Relaxed structures from a DFT study of Ti at the coincidence interface of Ir(111) with β-Si3N4(0001)

They can include metastable forms and reference structures, such as a clean host or a free molecule. Learned potentials proposed many of the starting structures, and made any amorphous part.

A periodic cell (Ir124N96Si72Ti), relaxed in r2SCAN with the first 67 atoms held:
293
Lattice="13.5935 0 0 -6.7967 11.7723 0 -0.6622 -0.2067 22.9038" pbc="T T T"
Ir -0.175 1.789 1.442
Ir 5.171 1.795 1.435
Ir 10.735 1.868 1.389
Ir 0.954 4.197 1.37
Ir -2.969 6.338 1.383
Ir -3.002 11.196 1.44
Ir -0.253 11.193 1.434
Ir 9.219 4.051 1.47
Ir 7.773 6.46 1.53
Ir -0.32 6.565 1.455
Ir 2.485 6.605 1.521
Ir 5.256 11.116 1.526
Ir -1.621 4.132 1.635
Ir 3.691 4.161 1.587
Ir 6.486 4.155 1.584
Ir -4.312 8.729 1.578
Ir 1.13 8.877 1.57
Ir 3.842 8.855 1.643
Ir -5.702 11.151 1.582
Ir 2.544 11.29 1.57
Ir 2.469 1.737 1.694
Ir 7.839 1.787 1.68
Ir 5.148 6.513 1.658
Ir 6.515 8.815 1.656
Ir -1.596 8.893 1.679
Si 2.797 -0.15 20.997
N 4.523 0.003 20.964
N 11.264 1.145 21
N 2.027 1.412 20.97
N 6.979 1.462 20.963
Si 5.244 1.575 20.997
N 0.154 5.288 21.009
N 8.917 5.367 21.014
N -2.249 8.92 20.965
N 1.953 9.21 21.017
N 6.962 9.413 21.047
Si -1.275 10.36 20.984
Si -1.239 2.528 21.108
Si 9.57 3.732 21.108
N 4.636 4.958 21.062
Si -1.589 5.54 21.111
Si 5.614 6.447 21.135
Si 2.742 7.613 21.112
Si 5.185 9.518 21.121
N -2.284 3.933 21.216
N 4.514 7.858 21.194
N 8.872 -0.081 22.366
Si 10.645 0.282 22.378
Si 7.887 1.444 22.43
Si 1.595 2.211 22.436
N 4.719 2.359 22.413
N 2.426 3.825 22.381
Si 4.23 4.003 22.446
Si 1.222 5.179 22.379
Si 8.481 6.345 22.387
N 6.786 6.453 22.375
N 2.162 6.594 22.355
N -4.546 8.063 22.375
Si -2.733 8.147 22.429
Si -5.604 9.538 22.435
Si 1.342 10.043 22.408
N -0.333 10.408 22.403
N 4.593 10.528 22.363
N -4.419 10.777 22.409
N -0.151 2.511 22.5
N 9.013 2.805 22.5
N -2.12 6.487 22.5
Ir 11.982 1.029 3.637
Ir 1.072 5.691 3.635
Ir 9.276 5.684 3.644
Ir 3.865 0.972 3.738
Ir 6.496 0.97 3.742
Ir 5.146 3.345 3.748
Ir -4.337 10.392 3.743
Ir 1.108 10.448 3.734
Ir -1.627 10.464 3.743
Ir 1.071 0.99 3.799
Ir 9.278 1.038 3.806
Ir -0.26 3.345 3.791
Ir 2.428 3.342 3.832
Ir 7.905 3.373 3.794
Ir 10.624 3.366 3.812
Ir -1.614 5.697 3.787
Ir 3.775 5.711 3.784
Ir 6.525 5.685 3.784
Ir -2.972 8.027 3.805
Ir -0.25 8.045 3.772
Ir 7.906 8.03 3.777
Ir 2.436 8.076 3.769
Ir 5.172 8.061 3.825
Ir 6.555 10.42 3.804
Ir 3.841 10.454 3.769
Ir 7.905 0.226 5.939
Ir -2.977 9.631 5.934
Ir -0.26 9.634 5.948
Ir -0.279 0.203 6.013
Ir 2.438 0.209 5.975
Ir 5.171 0.224 5.986
Ir 10.631 0.206 5.985
Ir -1.625 2.544 5.978
Ir 1.081 2.555 6.01
Ir 3.812 2.557 5.981
Ir 6.545 2.563 5.966
Ir 9.263 2.588 6.005
Ir -2.992 4.939 5.988
Ir -0.245 4.917 5.974
Ir 2.452 4.932 5.972
Ir 5.154 4.905 5.975
Ir 7.885 4.934 5.98
Ir -4.362 7.272 5.962
Ir -1.612 7.261 5.96
Ir 1.125 7.278 5.977
Ir 3.803 7.283 6.014
Ir 6.527 7.269 6.02
Ir -5.698 9.622 5.998
Ir 2.454 9.638 5.967
Ir 5.17 9.641 6
Ir -0.25 6.491 8.14
Ir -1.626 8.826 8.122
Ir 1.094 8.839 8.143
Ir -2.975 11.176 8.118
Ir 2.483 11.202 8.15
Ir -0.191 11.252 8.142
Ir 2.473 1.751 8.23
Ir 5.194 1.787 8.175
Ir 7.915 1.802 8.191
Ir 10.647 1.791 8.216
Ir -1.609 4.148 8.161
Ir 1.095 4.148 8.203
Ir 3.801 4.137 8.181
Ir 6.546 4.138 8.189
Ir 9.266 4.159 8.226
Ir -3.059 6.543 8.21
Ir 5.165 6.469 8.193
Ir 7.903 6.508 8.238
Ir -4.361 8.825 8.25
Ir 3.803 8.84 8.193
Ir -5.708 11.207 8.224
Ir -0.269 1.755 8.258
Ir 2.423 6.487 8.342
Ir 6.548 8.825 8.271
Ir 5.179 11.162 8.332
Ir -1.499 10.418 10.168
Ir 9.29 0.997 10.324
Ir 2.453 3.332 10.336
Ir -1.676 5.832 10.251
Ir -0.274 8.033 10.297
Ir 5.056 7.976 10.335
Ir -4.326 10.467 10.326
Ir 3.929 0.92 10.402
Ir 6.714 0.982 10.441
Ir -0.229 3.259 10.417
Ir 5.208 3.273 10.409
Ir 7.946 3.375 10.415
Ir 10.691 3.404 10.417
Ir 6.518 5.706 10.39
Ir 1.162 10.384 10.353
Ir 1.172 1.042 10.503
Ir 11.885 0.953 10.489
Ir 3.807 5.55 10.478
Ir 9.205 5.841 10.502
Ir 6.589 10.384 10.463
Ir 0.967 5.621 10.574
Ir -2.931 8.195 10.562
Ir 2.299 7.999 10.664
Ti 7.842 8.142 10.74
Ir 3.794 10.354 10.662
N 2.165 9.659 11.969
Si 5.173 1.829 12.417
Si 9.376 3.759 12.448
N 7.001 9.273 12.39
Si 5.241 9.523 12.446
Si -1.433 10.379 12.434
N 4.325 0.193 12.495
N 11.577 1.091 12.514
N 1.695 1.228 12.504
N 6.809 1.337 12.504
Si -1.174 2.576 12.501
N -2.398 3.865 12.506
N 0.148 5.417 12.521
N 8.988 5.415 12.526
Si -1.577 5.518 12.497
Si 5.776 6.316 12.476
Si 3.215 6.895 12.509
N 4.76 7.824 12.481
N -2.328 8.888 12.478
Si -4.204 11.541 12.454
N 4.252 5.401 12.648
Si 1.545 10.22 13.642
N 9.071 0.048 13.685
N -0.248 10.324 13.743
Si 10.855 0.213 13.785
Si 7.953 1.42 13.776
Si 1.464 2.293 13.822
N 2.201 3.907 13.768
N -4.585 7.862 13.793
Si -2.823 8.012 13.839
Si -5.601 9.294 13.837
N 4.709 2.634 13.882
N 8.945 2.874 13.875
Si 3.911 4.185 13.887
Si 1.152 5.332 13.873
Si 8.379 6.236 13.881
N -2.101 6.407 13.905
N 2.232 6.74 13.912
N 4.752 10.359 13.885
N -4.575 10.683 13.915
N -0.237 2.615 13.954
N 6.628 6.319 13.957
N 2.003 9.314 15.14
N 4.517 0.015 15.212
Si -1.233 10.329 15.232
N 11.318 1.05 15.277
N 2.002 1.444 15.278
N 6.99 1.446 15.264
Si 5.23 1.659 15.265
Si -1.263 2.506 15.333
Si 9.517 3.737 15.303
N -2.315 3.926 15.298
N 4.484 5.001 15.336
N 0.179 5.387 15.327
N 8.831 5.363 15.33
Si -1.588 5.547 15.33
Si 5.552 6.409 15.338
Si 2.728 7.69 15.268
N 4.505 7.851 15.255
N -2.276 8.886 15.276
N 6.991 9.286 15.288
Si 5.233 9.473 15.304
Si -4.056 11.6 15.29
Si 1.53 10.159 16.636
N 9.041 0.006 16.669
Si 10.806 0.192 16.704
Si 7.992 1.439 16.693
Si 1.516 2.318 16.714
N 4.747 2.51 16.719
N 9.023 2.885 16.746
N 2.237 3.945 16.727
Si 1.195 5.389 16.735
Si 8.319 6.232 16.745
N 2.213 6.85 16.724
N -4.555 7.857 16.722
Si -2.787 8.042 16.716
Si -5.601 9.29 16.725
N -0.238 10.314 16.668
N 4.74 10.342 16.738
N -4.569 10.74 16.724
N -0.254 2.484 16.762
Si 4.003 4.125 16.754
N -2.062 6.421 16.763
N 6.548 6.405 16.769
N 4.515 0.006 18.115
N 2.006 1.447 18.149
N 7.008 1.457 18.138
Si 5.235 1.63 18.144
N -2.268 8.893 18.144
N 2.011 9.295 18.107
Si -1.233 10.342 18.118
Si -4.051 11.596 18.149
N 11.318 1.044 18.15
Si -1.246 2.492 18.198
Si 9.54 3.744 18.189
N -2.288 3.93 18.217
N 4.525 4.979 18.192
N 0.203 5.396 18.173
N 8.8 5.359 18.177
Si -1.566 5.553 18.2
Si 5.556 6.429 18.21
Si 2.743 7.676 18.171
N 4.509 7.859 18.198
N 6.995 9.315 18.169
Si 5.224 9.481 18.188
N 9.049 0 19.612
Si 10.813 0.195 19.586
Si 8.011 1.447 19.57
Si 1.519 2.32 19.583
N -0.253 2.482 19.639
N 4.746 2.496 19.582
N 9.039 2.897 19.635
N 2.252 3.944 19.645
Si 4.034 4.118 19.626
Si 1.2 5.379 19.599
Si 8.319 6.23 19.606
N -2.049 6.416 19.641
N 6.56 6.431 19.636
N 2.247 6.809 19.607
N -4.56 7.859 19.635
Si -2.786 8.034 19.578
Si -5.606 9.312 19.609
Si 1.521 10.142 19.565
N -0.238 10.331 19.554
N 4.725 10.346 19.618
N -4.554 10.737 19.581

A periodic cell (Ir124N96Si72Ti), relaxed in r2SCAN with the first 67 atoms held:
293
Lattice="13.5935 0 0 -6.7967 11.7723 0 -0.6622 -0.2067 22.9038" pbc="T T T"
Ir -0.175 1.789 1.442
Ir 5.171 1.795 1.435
Ir 10.735 1.868 1.389
Ir 0.954 4.197 1.37
Ir -2.969 6.338 1.383
Ir -3.002 11.196 1.44
Ir -0.253 11.193 1.434
Ir 9.219 4.051 1.47
Ir 7.773 6.46 1.53
Ir -0.32 6.565 1.455
Ir 2.485 6.605 1.521
Ir 5.256 11.116 1.526
Ir -1.621 4.132 1.635
Ir 3.691 4.161 1.587
Ir 6.486 4.155 1.584
Ir -4.312 8.729 1.578
Ir 1.13 8.877 1.57
Ir 3.842 8.855 1.643
Ir -5.702 11.151 1.582
Ir 2.544 11.29 1.57
Ir 2.469 1.737 1.694
Ir 7.839 1.787 1.68
Ir 5.148 6.513 1.658
Ir 6.515 8.815 1.656
Ir -1.596 8.893 1.679
Si 2.797 -0.15 20.997
N 4.523 0.003 20.964
N 11.264 1.145 21
N 2.027 1.412 20.97
N 6.979 1.462 20.963
Si 5.244 1.575 20.997
N 0.154 5.288 21.009
N 8.917 5.367 21.014
N -2.249 8.92 20.965
N 1.953 9.21 21.017
N 6.962 9.413 21.047
Si -1.275 10.36 20.984
Si -1.239 2.528 21.108
Si 9.57 3.732 21.108
N 4.636 4.958 21.062
Si -1.589 5.54 21.111
Si 5.614 6.447 21.135
Si 2.742 7.613 21.112
Si 5.185 9.518 21.121
N -2.284 3.933 21.216
N 4.514 7.858 21.194
N 8.872 -0.081 22.366
Si 10.645 0.282 22.378
Si 7.887 1.444 22.43
Si 1.595 2.211 22.436
N 4.719 2.359 22.413
N 2.426 3.825 22.381
Si 4.23 4.003 22.446
Si 1.222 5.179 22.379
Si 8.481 6.345 22.387
N 6.786 6.453 22.375
N 2.162 6.594 22.355
N -4.546 8.063 22.375
Si -2.733 8.147 22.429
Si -5.604 9.538 22.435
Si 1.342 10.043 22.408
N -0.333 10.408 22.403
N 4.593 10.528 22.363
N -4.419 10.777 22.409
N -0.151 2.511 22.5
N 9.013 2.805 22.5
N -2.12 6.487 22.5
Ir 11.982 1.03 3.641
Ir 1.072 5.694 3.633
Ir 9.275 5.687 3.644
Ir 3.864 0.973 3.739
Ir 6.497 0.975 3.741
Ir 5.145 3.347 3.749
Ir -4.33 10.395 3.741
Ir 1.108 10.447 3.739
Ir -1.626 10.468 3.736
Ir 1.072 0.994 3.797
Ir 9.278 1.037 3.809
Ir -0.26 3.348 3.789
Ir 2.427 3.344 3.831
Ir 7.901 3.369 3.786
Ir 10.622 3.368 3.814
Ir -1.613 5.701 3.784
Ir 3.774 5.71 3.784
Ir 6.527 5.686 3.788
Ir -2.971 8.035 3.81
Ir -0.252 8.047 3.77
Ir 7.905 8.028 3.763
Ir 2.436 8.077 3.769
Ir 5.169 8.063 3.825
Ir 6.552 10.422 3.805
Ir 3.841 10.458 3.762
Ir 7.905 0.229 5.935
Ir -0.258 9.64 5.934
Ir -0.282 0.209 6.009
Ir 2.436 0.211 5.974
Ir 5.165 0.216 5.99
Ir 10.63 0.206 5.988
Ir -1.625 2.548 5.977
Ir 1.078 2.558 6.01
Ir 3.809 2.558 5.979
Ir 6.544 2.567 5.972
Ir 9.263 2.589 6.003
Ir -2.995 4.935 5.975
Ir -0.246 4.921 5.971
Ir 2.449 4.933 5.972
Ir 5.15 4.904 5.974
Ir 7.883 4.94 5.992
Ir -4.367 7.274 5.951
Ir -1.612 7.269 5.962
Ir 1.119 7.282 5.974
Ir 3.796 7.282 6.01
Ir 6.527 7.267 6.016
Ir -5.703 9.63 5.965
Ir -2.991 9.625 5.958
Ir 2.457 9.641 5.962
Ir 5.178 9.634 6.021
Ir -0.259 6.494 8.144
Ir 1.086 8.851 8.131
Ir -2.985 11.174 8.133
Ir -0.19 11.248 8.136
Ir 2.469 1.754 8.232
Ir 5.188 1.786 8.176
Ir 7.915 1.793 8.183
Ir 10.647 1.799 8.223
Ir 1.088 4.15 8.201
Ir 3.795 4.138 8.184
Ir 6.54 4.133 8.187
Ir -1.611 4.154 8.16
Ir 9.261 4.155 8.224
Ir -3.047 6.511 8.154
Ir 5.15 6.467 8.185
Ir -4.342 8.819 8.218
Ir -1.655 8.817 8.154
Ir 3.787 8.838 8.191
Ir 6.513 8.845 8.227
Ir -5.721 11.211 8.211
Ir 2.473 11.203 8.153
Ir -0.275 1.754 8.253
Ir 2.413 6.489 8.343
Ir 7.906 6.525 8.266
Ir 5.171 11.168 8.325
Ir -1.505 10.431 10.175
Ir 9.296 1.001 10.326
Ir 2.45 3.339 10.334
Ir -1.703 5.898 10.252
Ir -0.264 8.032 10.274
Ir 5.058 7.993 10.336
Ir -4.311 10.46 10.327
Ir 3.923 0.918 10.396
Ir 6.72 0.995 10.437
Ir -0.224 3.25 10.42
Ir 5.212 3.283 10.409
Ir 7.939 3.35 10.427
Ir 10.688 3.44 10.414
Ir 6.53 5.691 10.385
Ir 1.147 10.377 10.356
Ir 11.9 0.94 10.485
Ir 1.17 1.053 10.508
Ir 3.806 5.553 10.478
Ir 9.211 5.817 10.505
Ir 7.839 8.1 10.472
Ir 6.588 10.414 10.489
Ir 0.944 5.635 10.565
Ir 2.325 7.998 10.661
Ir 3.791 10.358 10.663
Ti -2.907 8.248 10.818
N 2.169 9.661 11.967
Si 5.175 1.83 12.416
N 7.012 9.304 12.362
Si 5.249 9.523 12.44
Si -1.43 10.395 12.448
N 4.327 0.198 12.5
N 11.575 1.1 12.508
N 1.699 1.23 12.504
N 6.809 1.334 12.508
Si -1.177 2.587 12.499
Si 9.378 3.763 12.451
N -2.396 3.882 12.502
N 0.142 5.416 12.518
N 8.985 5.419 12.524
Si -1.581 5.542 12.499
Si 5.79 6.31 12.47
Si 3.229 6.9 12.51
N 4.78 7.822 12.472
Si -4.2 11.544 12.45
N 4.259 5.403 12.648
N -2.352 8.922 12.568
Si 1.552 10.222 13.645
N 9.078 0.05 13.684
Si 10.862 0.216 13.781
Si 7.957 1.42 13.775
Si 1.465 2.296 13.82
N 2.203 3.911 13.764
N -4.565 7.863 13.837
Si -5.587 9.288 13.814
N -0.238 10.326 13.753
N 4.712 2.637 13.88
N 8.95 2.875 13.876
Si 3.914 4.188 13.885
Si 1.152 5.335 13.869
Si 8.387 6.246 13.881
N -2.092 6.418 13.927
N 2.235 6.744 13.908
Si -2.816 8.022 13.922
N 4.761 10.36 13.879
N -4.567 10.684 13.91
N -0.236 2.618 13.952
N 6.637 6.324 13.953
N 2.01 9.316 15.143
N 4.522 0.017 15.213
N 4.511 7.851 15.25
Si -1.222 10.337 15.247
N 11.324 1.05 15.275
N 2.005 1.446 15.276
N 6.995 1.447 15.264
Si 5.235 1.662 15.264
Si -1.259 2.506 15.333
Si 9.521 3.739 15.305
N -2.311 3.926 15.301
N 4.489 5.002 15.334
N 0.185 5.388 15.328
N 8.835 5.364 15.33
Si -1.582 5.545 15.342
Si 5.559 6.41 15.333
Si 2.733 7.691 15.267
N -2.261 8.895 15.328
N 7 9.284 15.274
Si 5.243 9.473 15.298
Si -4.053 11.6 15.287
Si 1.538 10.161 16.64
N 9.048 0.007 16.669
Si 10.813 0.191 16.702
Si 7.997 1.44 16.694
Si 1.52 2.319 16.713
N 4.752 2.511 16.718
N 9.027 2.885 16.747
N 2.242 3.946 16.726
Si 1.2 5.389 16.735
Si 8.323 6.232 16.746
N 2.218 6.851 16.724
N -4.549 7.856 16.737
Si -2.783 8.04 16.749
Si -5.597 9.29 16.717
N -0.228 10.322 16.679
N 4.747 10.341 16.733
N -4.566 10.741 16.721
N -0.25 2.484 16.762
Si 4.007 4.126 16.753
N -2.058 6.419 16.775
N 6.552 6.406 16.767
N 4.518 0.006 18.116
N 11.323 1.043 18.149
N 2.008 1.447 18.148
N 7.011 1.457 18.138
Si 5.238 1.63 18.143
N 2.017 9.295 18.11
Si -1.228 10.345 18.126
Si -4.049 11.595 18.148
Si -1.243 2.491 18.198
Si 9.542 3.744 18.19
N -2.285 3.927 18.22
N 4.528 4.979 18.191
N 0.207 5.394 18.174
N 8.801 5.357 18.178
Si -1.562 5.549 18.207
Si 5.559 6.429 18.208
Si 2.748 7.676 18.171
N 4.512 7.859 18.196
N -2.262 8.895 18.164
N 6.998 9.315 18.164
Si 5.228 9.481 18.185
N 9.052 0.001 19.612
Si 10.816 0.195 19.585
Si 8.012 1.446 19.571
Si 1.521 2.319 19.583
N -0.251 2.481 19.639
N 4.748 2.496 19.581
N 9.04 2.896 19.636
N 2.255 3.944 19.645
Si 4.036 4.119 19.625
Si 1.203 5.379 19.6
Si 8.319 6.23 19.606
N -2.049 6.414 19.645
N 6.56 6.431 19.635
N 2.25 6.809 19.607
N -4.559 7.858 19.639
Si -2.786 8.031 19.587
Si -5.606 9.312 19.607
Si 1.525 10.143 19.567
N -0.234 10.334 19.559
N 4.728 10.345 19.616
N -4.554 10.737 19.58

A periodic cell (Ir124N96Si72Ti), relaxed in r2SCAN with the first 67 atoms held:
293
Lattice="13.5935 0 0 -6.7967 11.7723 0 -0.6622 -0.2067 22.9038" pbc="T T T"
Ir -0.175 1.789 1.442
Ir 5.171 1.795 1.435
Ir 10.735 1.868 1.389
Ir 0.954 4.197 1.37
Ir -2.969 6.338 1.383
Ir -3.002 11.196 1.44
Ir -0.253 11.193 1.434
Ir 9.219 4.051 1.47
Ir 7.773 6.46 1.53
Ir -0.32 6.565 1.455
Ir 2.485 6.605 1.521
Ir 5.256 11.116 1.526
Ir -1.621 4.132 1.635
Ir 3.691 4.161 1.587
Ir 6.486 4.155 1.584
Ir -4.312 8.729 1.578
Ir 1.13 8.877 1.57
Ir 3.842 8.855 1.643
Ir -5.702 11.151 1.582
Ir 2.544 11.29 1.57
Ir 2.469 1.737 1.694
Ir 7.839 1.787 1.68
Ir 5.148 6.513 1.658
Ir 6.515 8.815 1.656
Ir -1.596 8.893 1.679
Si 2.797 -0.15 20.997
N 4.523 0.003 20.964
N 11.264 1.145 21
N 2.027 1.412 20.97
N 6.979 1.462 20.963
Si 5.244 1.575 20.997
N 0.154 5.288 21.009
N 8.917 5.367 21.014
N -2.249 8.92 20.965
N 1.953 9.21 21.017
N 6.962 9.413 21.047
Si -1.275 10.36 20.984
Si -1.239 2.528 21.108
Si 9.57 3.732 21.108
N 4.636 4.958 21.062
Si -1.589 5.54 21.111
Si 5.614 6.447 21.135
Si 2.742 7.613 21.112
Si 5.185 9.518 21.121
N -2.284 3.933 21.216
N 4.514 7.858 21.194
N 8.872 -0.081 22.366
Si 10.645 0.282 22.378
Si 7.887 1.444 22.43
Si 1.595 2.211 22.436
N 4.719 2.359 22.413
N 2.426 3.825 22.381
Si 4.23 4.003 22.446
Si 1.222 5.179 22.379
Si 8.481 6.345 22.387
N 6.786 6.453 22.375
N 2.162 6.594 22.355
N -4.546 8.063 22.375
Si -2.733 8.147 22.429
Si -5.604 9.538 22.435
Si 1.342 10.043 22.408
N -0.333 10.408 22.403
N 4.593 10.528 22.363
N -4.419 10.777 22.409
N -0.151 2.511 22.5
N 9.013 2.805 22.5
N -2.12 6.487 22.5
Ir 11.982 1.025 3.641
Ir 1.071 5.691 3.632
Ir 9.276 5.685 3.647
Ir 3.864 0.968 3.739
Ir 6.497 0.968 3.743
Ir 5.147 3.343 3.749
Ir -4.331 10.39 3.742
Ir 1.109 10.443 3.74
Ir -1.622 10.464 3.74
Ir 1.074 0.988 3.798
Ir 9.281 1.032 3.806
Ir -0.259 3.342 3.787
Ir 2.428 3.338 3.836
Ir 7.908 3.364 3.792
Ir 10.625 3.363 3.809
Ir -1.615 5.695 3.785
Ir 3.775 5.706 3.781
Ir 6.528 5.683 3.786
Ir -2.968 8.03 3.809
Ir -0.251 8.045 3.772
Ir 7.907 8.027 3.768
Ir 2.435 8.074 3.769
Ir 5.169 8.063 3.831
Ir 6.555 10.422 3.802
Ir 3.839 10.455 3.76
Ir 7.909 0.222 5.941
Ir -0.281 0.199 6.018
Ir 2.436 0.208 5.978
Ir 5.168 0.216 5.991
Ir 10.637 0.201 5.99
Ir -1.623 2.542 5.977
Ir 1.088 2.558 6.001
Ir 3.812 2.554 5.98
Ir 6.541 2.564 5.968
Ir 9.252 2.592 5.989
Ir -2.991 4.93 5.985
Ir -0.245 4.913 5.972
Ir 2.453 4.93 5.97
Ir 5.152 4.901 5.977
Ir 7.883 4.937 5.989
Ir -4.362 7.262 5.954
Ir -1.609 7.255 5.957
Ir 1.126 7.271 5.976
Ir 3.798 7.274 6.008
Ir 6.527 7.259 6.013
Ir -5.697 9.624 5.981
Ir -2.992 9.623 5.955
Ir -0.264 9.629 5.951
Ir 2.459 9.636 5.97
Ir 5.182 9.617 6.002
Ir -0.251 6.486 8.138
Ir -1.627 8.819 8.12
Ir 1.094 8.839 8.141
Ir -2.981 11.177 8.131
Ir -0.187 11.25 8.144
Ir 2.486 11.209 8.149
Ir -0.278 1.762 8.24
Ir 2.475 1.751 8.234
Ir 5.19 1.784 8.175
Ir 7.92 1.795 8.185
Ir 10.653 1.788 8.224
Ir -1.602 4.132 8.164
Ir 1.09 4.139 8.209
Ir 3.791 4.133 8.186
Ir 6.543 4.127 8.187
Ir 9.264 4.154 8.225
Ir -3.043 6.531 8.197
Ir 5.153 6.465 8.188
Ir -4.349 8.824 8.228
Ir 3.795 8.834 8.192
Ir 6.512 8.84 8.227
Ir -5.721 11.216 8.227
Ir 2.42 6.485 8.344
Ir 7.903 6.513 8.252
Ir 5.173 11.185 8.337
Ir -1.668 5.812 10.245
Ir -1.484 10.403 10.172
Ir 9.301 0.975 10.318
Ir 2.442 3.33 10.337
Ir -0.294 8.028 10.29
Ir 5.077 7.991 10.333
Ir -4.334 10.451 10.348
Ir 3.95 0.9 10.398
Ir 6.7 0.975 10.445
Ir -0.267 3.249 10.412
Ir 5.209 3.28 10.407
Ir 7.956 3.347 10.422
Ir 10.678 3.426 10.402
Ir 6.529 5.683 10.388
Ir 1.166 10.376 10.355
Ir 1.163 1.035 10.491
Ir 3.806 5.553 10.477
Ir 9.205 5.807 10.502
Ir 7.868 8.076 10.481
Ir 6.605 10.41 10.485
Ti 11.921 0.854 10.647
Ir 0.972 5.625 10.591
Ir -2.933 8.204 10.593
Ir 3.779 10.347 10.632
Ir 2.292 7.962 10.669
N 2.165 9.656 11.972
Si 5.174 1.841 12.418
N 6.995 9.341 12.37
Si 5.234 9.548 12.438
Si -1.431 10.393 12.44
N 4.327 0.205 12.49
N 11.57 1.107 12.518
N 1.703 1.254 12.491
N 6.808 1.344 12.507
Si -1.186 2.627 12.52
Si 9.363 3.772 12.452
N -2.417 3.89 12.516
N 0.143 5.427 12.527
N 8.978 5.427 12.525
Si -1.583 5.538 12.499
Si 5.786 6.324 12.47
Si 3.229 6.907 12.519
N 4.776 7.838 12.47
N -2.337 8.909 12.492
Si -4.203 11.561 12.451
N 4.256 5.414 12.649
Si 1.551 10.229 13.64
N 9.076 0.063 13.687
N -0.243 10.336 13.747
Si 10.857 0.236 13.812
Si 7.952 1.429 13.778
Si 1.462 2.306 13.82
N 2.201 3.921 13.768
N -4.577 7.879 13.83
Si -5.595 9.303 13.811
N 4.71 2.645 13.882
N 8.945 2.882 13.878
Si 3.912 4.197 13.888
Si 1.154 5.345 13.876
Si 8.382 6.262 13.877
N -2.101 6.423 13.908
N 2.236 6.751 13.915
Si -2.827 8.028 13.853
N 4.75 10.378 13.885
N -4.573 10.7 13.907
N -0.241 2.626 13.964
N 6.631 6.336 13.953
N 2.005 9.325 15.142
N 4.518 0.025 15.211
Si -1.23 10.34 15.236
N 11.319 1.063 15.299
N 2.001 1.454 15.275
N 6.991 1.454 15.266
Si 5.231 1.668 15.265
Si -1.263 2.519 15.346
Si 9.516 3.749 15.304
N -2.315 3.938 15.302
N 4.486 5.011 15.336
N 0.18 5.399 15.328
N 8.831 5.374 15.326
Si -1.588 5.559 15.331
Si 5.556 6.421 15.334
Si 2.73 7.701 15.271
N 4.507 7.863 15.251
N -2.27 8.899 15.285
N 6.994 9.298 15.273
Si 5.238 9.485 15.3
Si -4.056 11.608 15.286
Si 1.531 10.166 16.639
N 9.043 0.013 16.674
Si 10.807 0.197 16.717
Si 7.993 1.447 16.694
Si 1.519 2.326 16.715
N 4.748 2.517 16.719
N 9.023 2.893 16.746
N 2.239 3.954 16.727
Si 1.196 5.397 16.736
Si 8.321 6.241 16.744
N 2.215 6.858 16.725
N -4.554 7.864 16.731
Si -2.787 8.051 16.721
Si -5.601 9.297 16.714
N -0.236 10.324 16.671
N 4.742 10.348 16.738
N -4.569 10.747 16.719
N -0.251 2.493 16.769
Si 4.005 4.133 16.754
N -2.062 6.429 16.766
N 6.549 6.413 16.767
N 4.516 0.011 18.115
N 2.008 1.452 18.148
N 7.008 1.462 18.139
Si 5.235 1.634 18.143
N -2.267 8.899 18.149
N 2.012 9.299 18.109
Si -1.232 10.348 18.12
Si -4.051 11.599 18.147
N 11.32 1.049 18.159
Si -1.245 2.497 18.203
Si 9.54 3.75 18.19
N -2.287 3.934 18.219
N 4.527 4.984 18.193
N 0.203 5.401 18.173
N 8.8 5.363 18.176
Si -1.566 5.558 18.201
Si 5.558 6.433 18.209
Si 2.745 7.681 18.172
N 4.51 7.863 18.198
N 6.996 9.32 18.163
Si 5.226 9.484 18.186
N 9.049 0.002 19.615
Si 10.814 0.195 19.59
Si 8.011 1.449 19.571
Si 1.52 2.321 19.584
N -0.252 2.484 19.642
N 4.746 2.498 19.582
N 9.039 2.899 19.635
N 2.253 3.946 19.645
Si 4.035 4.12 19.625
Si 1.201 5.382 19.599
Si 8.319 6.233 19.606
N -2.049 6.418 19.642
N 6.56 6.433 19.636
N 2.248 6.811 19.607
N -4.56 7.862 19.637
Si -2.786 8.036 19.579
Si -5.607 9.315 19.605
Si 1.522 10.145 19.567
N -0.237 10.334 19.556
N 4.726 10.347 19.619
N -4.555 10.74 19.579
